Relaxed structures from a DFT study of Te on Si's site at the quadruple Shockley stacking fault (4,4) on (0001) in SiC (P63mc)

They can include metastable forms and reference structures, such as a clean host or a free molecule. Learned potentials proposed many of the starting structures, and made any amorphous part.

A guest at one site (C144Si143Te), relaxed in r2SCAN:
288
Lattice="9.233 -5.3307 0 0 10.6614 0 0 0 30.2151" pbc="T T T"
Si 7.693 -2.666 0.009
Si 3.077 -0.001 0.009
Si 6.155 -0.001 0.009
Si 9.232 -0.001 0.009
Si 1.538 2.664 0.009
Si 4.616 2.664 0.009
Si 7.693 2.664 0.009
Si 3.077 5.33 0.009
Si 6.154 5.33 0.009
Si 9.232 5.33 0.009
Si 1.538 7.995 0.009
Si 4.616 7.995 0.009
C 4.619 -2.665 1.899
C 7.696 -2.664 1.899
C 0.002 0.001 1.899
C 3.08 0.001 1.899
C 6.158 0.001 1.899
C 1.541 2.666 1.899
C 4.619 2.666 1.899
C 7.696 2.666 1.899
C 0.002 5.332 1.899
C 3.08 5.332 1.899
C 6.157 5.331 1.899
C 1.541 7.997 1.899
Si 6.158 -3.553 2.523
Si 1.541 -0.887 2.523
Si 4.619 -0.887 2.523
Si 7.697 -0.887 2.523
Si 0.002 1.778 2.523
Si 3.08 1.778 2.523
Si 6.158 1.778 2.523
Si 1.542 4.444 2.523
Si 4.619 4.443 2.523
Si 7.697 4.443 2.523
Si 0.003 7.109 2.523
Si 3.08 7.109 2.523
C 6.161 -3.551 4.407
C 1.543 -0.886 4.406
C 4.623 -0.885 4.406
C 7.7 -0.886 4.407
C 0.005 1.779 4.406
C 3.083 1.78 4.407
C 6.161 1.78 4.407
C 1.545 4.445 4.406
C 4.622 4.445 4.407
C 7.7 4.445 4.407
C 0.005 7.11 4.407
C 3.083 7.111 4.407
Si 7.7 -4.44 5.039
Si 3.083 -1.772 5.036
Si 6.162 -1.774 5.038
Si 1.544 0.891 5.038
Si 4.623 0.892 5.038
Si 7.701 0.891 5.039
Si 0.007 3.556 5.036
Si 3.084 3.557 5.038
Si 6.162 3.557 5.039
Si 1.544 6.223 5.038
Si 4.623 6.223 5.039
Si 0.005 8.887 5.039
C 7.702 -4.438 6.93
C 3.086 -1.768 6.924
C 6.165 -1.773 6.928
C 1.547 0.893 6.928
C 4.626 0.894 6.928
C 7.704 0.892 6.929
C 0.012 3.556 6.924
C 3.087 3.559 6.928
C 6.165 3.559 6.929
C 1.547 6.225 6.928
C 4.625 6.225 6.929
C 0.007 8.889 6.93
Si 7.708 -0.887 7.548
Si 3.086 7.119 7.548
Si 6.164 -3.549 7.556
Si 1.546 -0.884 7.551
Si 4.626 -0.883 7.551
Si 0.008 1.78 7.551
Si 3.087 1.782 7.551
Si 6.165 1.783 7.552
Si 1.549 4.448 7.551
Si 4.627 4.447 7.552
Si 7.703 4.447 7.557
Si 0.009 7.112 7.556
C 6.166 -3.547 9.443
C 1.547 -0.883 9.436
C 4.631 -0.88 9.436
C 7.717 -0.89 9.428
C 0.009 1.78 9.436
C 3.088 1.782 9.436
C 6.168 1.784 9.437
C 4.629 4.45 9.437
C 7.705 4.448 9.445
C 1.554 4.45 9.436
C 0.011 7.113 9.443
C 3.088 7.128 9.428
Si 6.186 0.001 10.045
Si 3.094 5.356 10.045
Si 4.628 -2.655 10.067
Si 7.708 -2.662 10.067
Si 0.012 0.007 10.07
Si 3.085 0.004 10.056
Si 1.546 2.669 10.056
Si 4.628 2.671 10.06
Si 7.706 2.67 10.072
Si 0.015 5.335 10.067
Si 6.165 5.338 10.072
Si 1.549 8.005 10.067
C 3.086 -0.001 11.942
C 6.204 -0.007 11.916
C 1.543 2.673 11.942
C 3.096 5.375 11.916
C 4.631 -2.651 11.958
C 7.71 -2.665 11.958
C 0.016 0.009 11.962
C 4.62 2.667 11.958
C 7.707 2.671 11.96
C 0.02 5.335 11.958
C 6.167 5.338 11.96
C 1.548 8.009 11.958
Si 4.655 0.848 12.501
Si 3.063 3.607 12.502
Si 7.708 -4.44 12.59
Si 3.09 -1.77 12.587
Si 6.175 -1.774 12.583
Si 1.56 0.9 12.571
Si 7.716 0.893 12.581
Si 0.012 3.561 12.587
Si 6.167 3.56 12.582
Si 1.551 6.234 12.583
Si 4.632 6.235 12.581
Si 0.009 8.895 12.59
C 4.798 0.684 14.328
C 2.992 3.812 14.328
C 7.712 -4.447 14.483
C 6.193 -1.814 14.479
C 9.229 -1.774 14.482
C 1.537 0.887 14.473
C 7.719 0.891 14.478
C 6.157 3.554 14.464
C 4.631 6.239 14.478
C 1.526 6.27 14.479
C 0.005 8.902 14.483
C 3.078 8.879 14.482
Si 4.65 -0.974 15.095
Si 1.548 -0.889 15.124
Si 7.697 -0.889 15.113
Si 0.004 1.785 15.124
Si 6.169 1.773 15.106
Si 9.232 1.802 15.112
Si 7.696 4.443 15.104
Si 1.482 4.514 15.095
Si 4.62 4.456 15.106
Si 3.079 7.11 15.113
Si 6.177 7.094 15.112
Te 3.369 1.944 15.208
C 9.222 -3.562 17.024
C 4.61 -0.896 17.005
C 7.688 -0.896 17.012
C 6.137 1.756 17.011
C 9.221 1.774 17.013
C 1.529 4.44 17.005
C 4.59 4.436 17.011
C 7.679 4.433 17.006
C 3.068 7.105 17.012
C 6.147 7.098 17.013
C 1.527 9.767 17.024
C 3.02 1.743 17.276
Si 6.151 -1.787 17.639
Si 9.224 -1.782 17.642
Si 7.686 0.878 17.642
Si 6.136 3.542 17.63
Si 9.215 3.545 17.642
Si 1.528 6.22 17.639
Si 4.604 6.217 17.642
Si 7.678 6.208 17.641
Si 3.069 8.879 17.642
Si 1.473 0.85 17.715
Si 4.63 0.854 17.711
Si 3.055 3.582 17.711
C 6.146 -1.785 19.531
C 9.223 -1.784 19.533
C 7.684 0.878 19.534
C 6.139 3.544 19.525
C 9.216 3.546 19.533
C 1.528 6.215 19.531
C 4.603 6.215 19.534
C 7.679 6.208 19.533
C 3.067 8.879 19.533
C 1.501 0.866 19.586
C 4.614 0.87 19.576
C 3.061 3.561 19.576
Si 7.684 -2.676 20.159
Si 3.059 -0.014 20.181
Si 6.155 -0.015 20.179
Si 9.224 -0.007 20.161
Si 1.518 2.656 20.181
Si 4.608 2.66 20.175
Si 7.679 2.655 20.158
Si 3.065 5.338 20.179
Si 6.14 5.322 20.158
Si 9.203 5.313 20.187
Si 1.525 7.991 20.159
Si 4.606 7.991 20.161
C 7.685 -2.673 22.048
C 9.224 -0.007 22.049
C 7.681 2.658 22.048
C 6.142 5.323 22.048
C 1.528 7.991 22.048
C 4.607 7.991 22.049
C 3.066 -0.009 22.062
C 6.15 -0.011 22.06
C 1.525 2.659 22.062
C 4.606 2.659 22.058
C 3.066 5.331 22.06
C 9.212 5.318 22.067
Si 9.22 -3.563 22.683
Si 4.608 -0.896 22.682
Si 7.688 -0.897 22.68
Si 3.067 1.77 22.683
Si 6.146 1.769 22.68
Si 9.222 1.771 22.674
Si 1.528 4.438 22.682
Si 4.605 4.438 22.68
Si 7.677 4.432 22.683
Si 3.067 7.106 22.68
Si 6.145 7.101 22.674
Si 1.525 9.765 22.683
C 9.224 -3.559 24.567
C 4.609 -0.894 24.566
C 7.688 -0.895 24.565
C 3.069 1.772 24.566
C 6.147 1.771 24.565
C 9.225 1.772 24.561
C 1.531 4.438 24.566
C 4.608 4.438 24.565
C 7.682 4.435 24.567
C 3.069 7.105 24.565
C 6.147 7.102 24.561
C 1.529 9.767 24.567
Si 6.149 -1.782 25.194
Si 9.226 -1.782 25.197
Si 1.53 0.883 25.196
Si 4.609 0.883 25.196
Si 7.687 0.883 25.194
Si 3.07 3.55 25.196
Si 6.146 3.548 25.197
Si 9.224 3.548 25.195
Si 1.531 6.216 25.194
Si 4.609 6.215 25.194
Si 7.685 6.213 25.195
Si 3.07 8.881 25.197
C 6.151 -1.78 27.085
C 9.229 -1.78 27.086
C 1.534 0.885 27.086
C 4.612 0.885 27.086
C 7.69 0.885 27.085
C 6.149 3.55 27.087
C 3.073 3.551 27.086
C 9.228 3.55 27.086
C 1.534 6.217 27.085
C 4.612 6.216 27.085
C 7.689 6.216 27.086
C 3.073 8.882 27.086
Si 9.228 -3.557 27.709
Si 4.612 -0.891 27.709
Si 7.69 -0.891 27.709
Si 3.073 1.774 27.709
Si 6.151 1.774 27.709
Si 9.228 1.774 27.709
Si 1.535 4.44 27.709
Si 4.612 4.44 27.709
Si 7.689 4.439 27.709
Si 3.073 7.105 27.709
Si 6.151 7.105 27.709
Si 1.534 9.77 27.709
C 9.231 -3.555 29.593
C 4.615 -0.89 29.593
C 7.693 -0.89 29.593
C 3.076 1.776 29.593
C 6.154 1.775 29.593
C 9.231 1.776 29.593
C 1.537 4.441 29.593
C 4.615 4.441 29.593
C 7.692 4.441 29.593
C 3.076 7.106 29.593
C 6.154 7.106 29.593
C 1.537 9.772 29.593

A guest at one site (C144Si143Te), relaxed in r2SCAN:
288
Lattice="9.233 -5.3307 0 0 10.6614 0 0 0 30.2151" pbc="T T T"
Si 4.616 -2.665 0.009
Si 7.693 -2.665 0.009
Si -0.001 0 0.008
Si 3.077 0 0.009
Si 6.155 0 0.008
Si 1.538 2.666 0.009
Si 4.616 2.666 0.009
Si 7.693 2.666 0.009
Si -0.001 5.331 0.009
Si 3.077 5.331 0.008
Si 6.154 5.331 0.009
Si 1.538 7.996 0.009
C 4.616 -2.665 1.9
C 7.693 -2.665 1.9
C -0.001 0 1.9
C 3.077 0 1.9
C 6.155 0 1.9
C 1.538 2.666 1.9
C 4.616 2.666 1.9
C 7.693 2.666 1.9
C -0.001 5.331 1.9
C 3.077 5.331 1.9
C 6.154 5.331 1.9
C 1.538 7.997 1.9
Si 6.155 -3.553 2.526
Si 1.538 -0.888 2.526
Si 4.616 -0.888 2.526
Si 7.693 -0.888 2.526
Si -0.001 1.777 2.526
Si 3.077 1.777 2.526
Si 6.155 1.777 2.526
Si 1.538 4.443 2.526
Si 4.616 4.443 2.526
Si 7.693 4.443 2.526
Si -0.001 7.108 2.526
Si 3.077 7.108 2.526
C 6.155 -3.553 4.411
C 1.538 -0.888 4.412
C 4.616 -0.888 4.412
C 7.694 -0.888 4.412
C -0.001 1.777 4.411
C 3.077 1.777 4.411
C 6.154 1.777 4.412
C 1.539 4.443 4.412
C 4.615 4.443 4.412
C 7.693 4.443 4.412
C -0.001 7.108 4.411
C 3.077 7.108 4.412
Si 7.693 -4.442 5.044
Si 3.077 -1.776 5.044
Si 6.155 -1.777 5.044
Si 1.539 0.889 5.045
Si 4.615 0.889 5.045
Si 7.694 0.889 5.044
Si 0 3.554 5.044
Si 3.077 3.554 5.045
Si 6.154 3.554 5.044
Si 1.538 6.22 5.044
Si 4.616 6.22 5.044
Si -0.001 8.885 5.044
C 7.693 -4.442 6.936
C 3.077 -1.774 6.935
C 6.155 -1.777 6.936
C 1.539 0.889 6.937
C 4.615 0.889 6.937
C 7.694 0.889 6.936
C 0.001 3.553 6.935
C 3.077 3.553 6.937
C 6.153 3.553 6.935
C 9.232 3.554 6.936
C 1.538 6.22 6.936
C 4.616 6.22 6.936
Si 6.155 -3.553 7.563
Si 1.538 -0.887 7.561
Si 4.616 -0.887 7.561
Si 7.696 -0.889 7.56
Si 0 1.776 7.561
Si 3.077 1.777 7.567
Si 6.154 1.776 7.562
Si 1.539 4.443 7.561
Si 4.615 4.443 7.562
Si 7.691 4.441 7.56
Si -0.001 7.108 7.563
Si 3.077 7.111 7.56
C 1.536 -0.886 9.448
C 4.618 -0.886 9.448
C 7.7 -0.892 9.444
C -0.001 1.774 9.448
C 6.155 1.774 9.448
C 1.541 4.444 9.448
C 4.613 4.444 9.448
C 7.687 4.439 9.444
C 3.077 7.115 9.444
C 6.155 -3.553 9.451
C 3.077 1.777 9.459
C -0.001 7.108 9.451
Si 4.615 -2.661 10.076
Si 7.697 -2.666 10.076
Si 3.077 -0.006 10.079
Si 6.163 -0.004 10.068
Si 1.533 2.669 10.079
Si 4.621 2.669 10.079
Si 7.69 2.664 10.076
Si 0.002 5.329 10.076
Si 3.077 5.341 10.068
Si 6.151 5.329 10.076
Si 9.224 5.326 10.068
Si 1.539 8 10.076
C 6.171 -0.009 11.949
C 3.077 5.35 11.949
C 9.216 5.322 11.949
C 4.618 -2.661 11.966
C 7.696 -2.669 11.966
C 3.077 -0.014 11.972
C 1.525 2.673 11.972
C 4.628 2.673 11.972
C 7.691 2.661 11.966
C 0.004 5.331 11.966
C 6.15 5.331 11.966
C 1.535 8.001 11.966
Si 6.162 -1.782 12.587
Si 9.228 -1.774 12.59
Si 1.526 0.882 12.569
Si 4.628 0.881 12.57
Si 7.702 0.885 12.587
Si 9.225 3.549 12.587
Si 3.077 3.569 12.57
Si 6.159 3.557 12.59
Si 1.536 6.229 12.587
Si 4.617 6.229 12.587
Si 7.685 6.216 12.587
Si 3.077 8.88 12.59
C 3.077 -1.767 14.49
C 6.185 -1.806 14.478
C 1.286 0.744 14.471
C 4.869 0.741 14.472
C 7.733 0.877 14.478
C 0.008 3.549 14.49
C 6.145 3.549 14.49
C 9.202 3.526 14.478
C 3.076 3.847 14.472
C 7.654 6.208 14.478
C 1.528 6.26 14.478
C 4.626 6.26 14.478
Te 3.078 1.778 14.766
Si 6.155 -3.554 15.109
Si 9.148 -3.558 15.137
Si 4.662 -0.959 15.137
Si 7.696 -0.89 15.115
Si 6.239 1.772 15.137
Si 7.69 4.44 15.115
Si 1.5 4.518 15.137
Si 4.653 4.518 15.137
Si -0.001 7.108 15.109
Si 3.076 7.111 15.115
Si 1.492 9.703 15.137
C 6.155 -3.553 17.011
C 9.221 -3.55 17.02
C 4.618 -0.9 17.02
C 7.691 -0.887 17.013
C 3.077 1.777 17.027
C 6.166 1.781 17.02
C 7.696 4.444 17.013
C 1.529 4.451 17.02
C 4.625 4.451 17.02
C -0.001 7.108 17.011
C 3.077 7.105 17.013
C 1.536 9.761 17.02
Si 6.159 -1.781 17.645
Si 9.226 -1.773 17.645
Si 1.527 0.882 17.629
Si 4.627 0.882 17.629
Si 7.7 0.887 17.645
Si 9.227 3.55 17.645
Si 3.077 3.567 17.629
Si 6.16 3.557 17.645
Si 1.536 6.226 17.645
Si 4.617 6.226 17.645
Si 7.687 6.218 17.645
Si 3.077 8.878 17.645
C 6.156 -1.778 19.531
C 9.231 -1.776 19.53
C 1.538 0.889 19.52
C 4.616 0.888 19.52
C 7.695 0.888 19.53
C 3.077 3.555 19.52
C 6.156 3.555 19.53
C 9.231 3.553 19.53
C 1.538 6.221 19.531
C 4.616 6.221 19.53
C 7.692 6.219 19.53
C 3.077 8.884 19.53
Si 4.616 -2.664 20.159
Si 7.694 -2.666 20.159
Si 3.077 0 20.151
Si 6.156 0 20.155
Si 1.538 2.666 20.151
Si 4.616 2.666 20.151
Si 7.693 2.665 20.159
Si 0 5.331 20.159
Si 3.077 5.332 20.155
Si 6.154 5.331 20.159
Si 9.231 5.33 20.155
Si 1.537 7.997 20.159
C 4.616 -2.665 22.044
C 7.693 -2.665 22.044
C 0 0.001 22.042
C 3.077 0.001 22.039
C 6.154 0.001 22.042
C 1.539 2.665 22.039
C 4.615 2.665 22.039
C 7.693 2.666 22.044
C -0.001 5.331 22.044
C 3.077 5.33 22.042
C 6.154 5.331 22.044
C 1.538 7.997 22.044
Si 6.154 -3.553 22.671
Si 1.538 -0.888 22.669
Si 4.615 -0.888 22.669
Si 7.693 -0.888 22.67
Si 0 1.777 22.669
Si 3.077 1.777 22.668
Si 6.154 1.777 22.669
Si 1.538 4.442 22.669
Si 4.615 4.442 22.669
Si 7.694 4.443 22.67
Si -0.001 7.108 22.671
Si 3.077 7.108 22.67
C 6.154 -3.553 24.557
C 1.538 -0.888 24.555
C 4.615 -0.888 24.555
C 7.693 -0.888 24.556
C 0 1.777 24.555
C 3.077 1.777 24.554
C 6.154 1.777 24.555
C 1.538 4.442 24.555
C 4.616 4.442 24.555
C 7.694 4.443 24.556
C -0.001 7.108 24.557
C 3.077 7.107 24.556
Si 7.694 -4.442 25.188
Si 3.077 -1.777 25.188
Si 6.154 -1.776 25.188
Si 1.538 0.889 25.188
Si 4.615 0.889 25.188
Si 7.693 0.889 25.188
Si -0.001 3.554 25.188
Si 3.077 3.554 25.188
Si 6.155 3.554 25.188
Si 1.538 6.219 25.188
Si 4.616 6.219 25.188
Si 0 8.885 25.188
C 7.694 -4.442 27.08
C 3.077 -1.777 27.08
C 6.154 -1.776 27.08
C 1.538 0.889 27.08
C 4.616 0.889 27.08
C 7.693 0.889 27.08
C -0.001 3.554 27.08
C 3.077 3.554 27.08
C 6.155 3.554 27.08
C 1.538 6.219 27.08
C 4.616 6.219 27.08
C -0.001 8.885 27.08
Si 6.155 -3.553 27.705
Si 1.538 -0.888 27.705
Si 4.616 -0.888 27.705
Si 7.693 -0.888 27.705
Si -0.001 1.777 27.705
Si 3.077 1.777 27.705
Si 6.154 1.777 27.705
Si 1.538 4.442 27.705
Si 4.616 4.442 27.705
Si 7.693 4.443 27.705
Si -0.001 7.108 27.705
Si 3.077 7.108 27.705
C 6.155 -3.553 29.591
C 1.538 -0.888 29.591
C 4.616 -0.888 29.591
C 7.693 -0.888 29.591
C -0.001 1.777 29.591
C 3.077 1.777 29.591
C 6.154 1.777 29.591
C 1.538 4.443 29.591
C 4.616 4.443 29.591
C 7.693 4.443 29.591
C -0.001 7.108 29.591
C 3.077 7.108 29.591

A guest at one site (C144Si143Te), relaxed in r2SCAN:
288
Lattice="9.233 -5.3307 0 0 10.6614 0 0 0 30.2151" pbc="T T T"
Si 7.697 -2.671 0.011
Si 3.08 -0.006 0.01
Si 6.158 -0.006 0.011
Si 1.541 2.66 0.01
Si 4.619 2.66 0.011
Si 7.697 2.66 0.011
Si 0.003 5.325 0.011
Si 3.08 5.325 0.011
Si 6.158 5.325 0.011
Si 1.541 7.99 0.01
Si 4.619 7.99 0.011
Si 0.002 10.656 0.01
C 7.697 -2.668 1.902
C 3.08 -0.003 1.902
C 6.158 -0.003 1.903
C 1.541 2.663 1.902
C 4.619 2.662 1.902
C 7.697 2.662 1.902
C 0.003 5.328 1.903
C 3.08 5.328 1.903
C 6.158 5.328 1.903
C 1.541 7.993 1.902
C 4.619 7.993 1.902
C 0.002 10.658 1.902
Si 4.619 -0.891 2.525
Si 7.697 -0.891 2.525
Si 0.002 1.774 2.524
Si 3.08 1.774 2.524
Si 6.158 1.774 2.525
Si 1.541 4.44 2.525
Si 4.619 4.44 2.525
Si 7.697 4.44 2.525
Si 0.003 7.105 2.525
Si 3.08 7.105 2.525
Si 6.158 7.105 2.525
Si 1.541 9.77 2.524
C 6.158 -3.554 4.41
C 1.541 -0.888 4.41
C 4.619 -0.888 4.41
C 7.697 -0.888 4.41
C 0.002 1.777 4.41
C 3.08 1.777 4.41
C 6.158 1.777 4.41
C 1.541 4.442 4.41
C 4.619 4.442 4.41
C 7.697 4.442 4.41
C 0.003 7.108 4.41
C 3.08 7.108 4.41
Si 7.696 -4.442 5.04
Si 3.08 -1.776 5.04
Si 6.158 -1.776 5.04
Si 1.541 0.889 5.04
Si 4.619 0.889 5.04
Si 7.697 0.889 5.04
Si 0.003 3.554 5.039
Si 3.08 3.554 5.039
Si 6.158 3.554 5.04
Si 1.541 6.22 5.04
Si 4.619 6.22 5.04
Si 0.002 8.885 5.04
C 7.696 -4.439 6.932
C 3.08 -1.773 6.931
C 6.158 -1.774 6.931
C 1.541 0.891 6.931
C 4.619 0.892 6.932
C 7.697 0.892 6.931
C 0.003 3.556 6.93
C 3.079 3.556 6.93
C 6.158 3.557 6.931
C 1.541 6.223 6.932
C 4.618 6.222 6.931
C 0.002 8.888 6.931
Si 6.157 -3.55 7.554
Si 1.541 -0.885 7.554
Si 4.619 -0.885 7.555
Si 7.698 -0.885 7.552
Si 0.002 1.78 7.554
Si 3.08 1.78 7.554
Si 6.159 1.781 7.554
Si 1.541 4.446 7.553
Si 4.618 4.445 7.552
Si 7.696 4.446 7.555
Si 0.002 7.112 7.554
Si 3.08 7.112 7.555
C 6.156 -3.548 9.44
C 1.541 -0.882 9.441
C 4.619 -0.882 9.442
C 7.699 -0.883 9.436
C 0.002 1.782 9.44
C 3.08 1.782 9.44
C 6.159 1.783 9.44
C 1.541 4.449 9.439
C 4.616 4.447 9.436
C 7.696 4.449 9.442
C 0.002 7.116 9.441
C 3.08 7.116 9.441
Si 4.618 -2.658 10.068
Si 7.696 -2.659 10.063
Si 0.003 0.006 10.066
Si 3.079 0.006 10.066
Si 6.163 0.005 10.061
Si 1.541 2.671 10.064
Si 4.619 2.672 10.063
Si 7.697 2.673 10.068
Si 0.003 5.339 10.063
Si 3.079 5.339 10.063
Si 6.152 5.335 10.061
Si 1.541 8.004 10.068
C 7.695 -2.658 11.949
C 6.168 0.004 11.944
C 4.619 2.672 11.949
C 0.003 5.345 11.948
C 3.079 5.345 11.948
C 6.146 5.335 11.944
C 4.618 -2.654 11.958
C 0.002 0.009 11.955
C 3.08 0.009 11.955
C 1.541 2.676 11.952
C 7.697 2.677 11.958
C 1.541 8.007 11.958
Si 3.079 -1.766 12.584
Si 6.161 -1.768 12.58
Si 1.541 0.901 12.578
Si 4.632 0.889 12.56
Si 7.7 0.899 12.58
Si 0.001 3.571 12.567
Si 3.081 3.571 12.567
Si 6.154 3.562 12.58
Si 1.541 6.23 12.579
Si 4.615 6.23 12.58
Si 7.683 6.22 12.56
Si 0.003 8.895 12.584
C 9.23 -1.751 14.448
C 4.643 0.884 14.433
C 3.085 3.579 14.448
C 7.671 6.214 14.433
C 3.077 -1.762 14.477
C 6.161 -1.768 14.472
C 1.541 0.917 14.482
C 7.703 0.903 14.469
C 6.154 3.563 14.472
C 1.541 6.232 14.468
C 4.612 6.234 14.469
C 0.005 8.899 14.477
Si 9.184 -3.529 15.032
Si 3.131 1.802 15.032
Si 6.15 -3.544 15.101
Si 1.541 -0.865 15.1
Si 4.623 -0.879 15.098
Si 7.695 -0.87 15.106
Si 6.165 1.786 15.101
Si 1.541 4.452 15.091
Si 4.62 4.46 15.106
Si 7.692 4.452 15.098
Si 0.007 7.12 15.107
Si 3.075 7.12 15.107
C 8.981 -3.467 16.869
C 3.333 1.863 16.869
C 1.541 -0.881 17.008
C 4.624 -0.878 16.998
C 7.685 -0.851 17.002
C 6.202 1.794 17.002
C 1.541 4.445 16.984
C 4.629 4.479 17.002
C 7.69 4.453 16.998
C 0.017 7.125 17.005
C 3.065 7.125 17.005
C 6.113 7.125 17.002
Si 3.094 -1.764 17.647
Si 6.159 -1.768 17.632
Si 9.218 -1.743 17.633
Si 4.701 0.883 17.626
Si 7.716 0.908 17.637
Si 3.097 3.588 17.633
Si 6.156 3.563 17.632
Si 9.221 3.567 17.646
Si 1.541 6.223 17.631
Si 4.599 6.239 17.637
Si 7.614 6.214 17.626
Te 1.541 1.195 17.763
C 6.157 -1.787 19.522
C 9.225 -1.795 19.527
C 4.616 0.875 19.524
C 7.698 0.878 19.526
C 3.091 3.536 19.527
C 6.158 3.543 19.522
C 9.227 3.533 19.532
C 1.541 6.203 19.523
C 4.617 6.208 19.526
C 7.7 6.205 19.524
C 3.088 8.864 19.532
C 1.541 0.776 19.822
Si 7.692 -2.675 20.16
Si 3.121 -0.061 20.232
Si 6.165 -0.015 20.158
Si 7.689 2.648 20.158
Si 1.541 2.664 20.175
Si 4.623 2.655 20.16
Si 0 5.316 20.16
Si 3.083 5.316 20.16
Si 6.151 5.316 20.158
Si 9.195 5.27 20.232
Si 1.541 7.983 20.158
Si 4.626 7.978 20.158
C 7.697 -2.679 22.047
C 6.163 -0.014 22.047
C 4.619 2.651 22.047
C 7.692 2.653 22.049
C 0.006 5.32 22.047
C 3.077 5.32 22.047
C 6.153 5.316 22.047
C 1.541 7.987 22.046
C 4.623 7.983 22.049
C 3.109 -0.022 22.098
C 1.541 2.662 22.069
C 9.207 5.309 22.098
Si 9.231 -3.565 22.688
Si 4.637 -0.907 22.7
Si 7.701 -0.902 22.672
Si 3.085 1.766 22.688
Si 6.156 1.761 22.676
Si 1.541 4.434 22.685
Si 4.614 4.429 22.672
Si 7.679 4.424 22.7
Si 0.002 7.097 22.674
Si 3.08 7.097 22.674
Si 6.16 7.092 22.676
Si 1.541 9.762 22.685
C 4.629 -0.906 24.579
C 7.699 -0.9 24.562
C 0.001 1.767 24.571
C 3.082 1.767 24.571
C 6.157 1.764 24.563
C 1.541 4.435 24.569
C 4.617 4.43 24.562
C 7.687 4.425 24.579
C 0.002 7.098 24.561
C 3.081 7.098 24.561
C 6.159 7.094 24.564
C 1.541 9.76 24.57
Si 6.164 -1.792 25.201
Si 1.541 0.878 25.197
Si 4.62 0.875 25.198
Si 7.697 0.877 25.193
Si 0.004 3.544 25.197
Si 3.079 3.544 25.197
Si 6.152 3.539 25.201
Si 1.541 6.211 25.194
Si 4.619 6.208 25.193
Si 7.696 6.206 25.198
Si 0 8.872 25.198
Si 3.083 8.872 25.198
C 6.162 -1.788 27.091
C 1.542 0.879 27.089
C 4.62 0.879 27.089
C 7.697 0.879 27.086
C 0.003 3.546 27.089
C 3.08 3.546 27.089
C 6.154 3.543 27.091
C 1.542 6.212 27.087
C 4.619 6.21 27.086
C 7.696 6.209 27.089
C 0.002 8.875 27.089
C 3.081 8.875 27.089
Si 4.621 -0.898 27.711
Si 7.698 -0.897 27.712
Si 0.002 1.769 27.71
Si 3.08 1.769 27.71
Si 6.158 1.767 27.712
Si 1.541 4.435 27.71
Si 4.618 4.434 27.712
Si 7.695 4.433 27.711
Si 0.002 7.099 27.71
Si 3.081 7.099 27.71
Si 6.158 7.098 27.712
Si 1.541 9.764 27.711
C 4.62 -0.895 29.596
C 7.697 -0.894 29.597
C 0.003 1.771 29.596
C 3.08 1.771 29.596
C 6.158 1.77 29.597
C 1.541 4.437 29.596
C 4.619 4.437 29.597
C 7.696 4.436 29.596
C 0.002 7.101 29.596
C 3.08 7.101 29.596
C 6.158 7.101 29.597
C 1.541 9.767 29.596
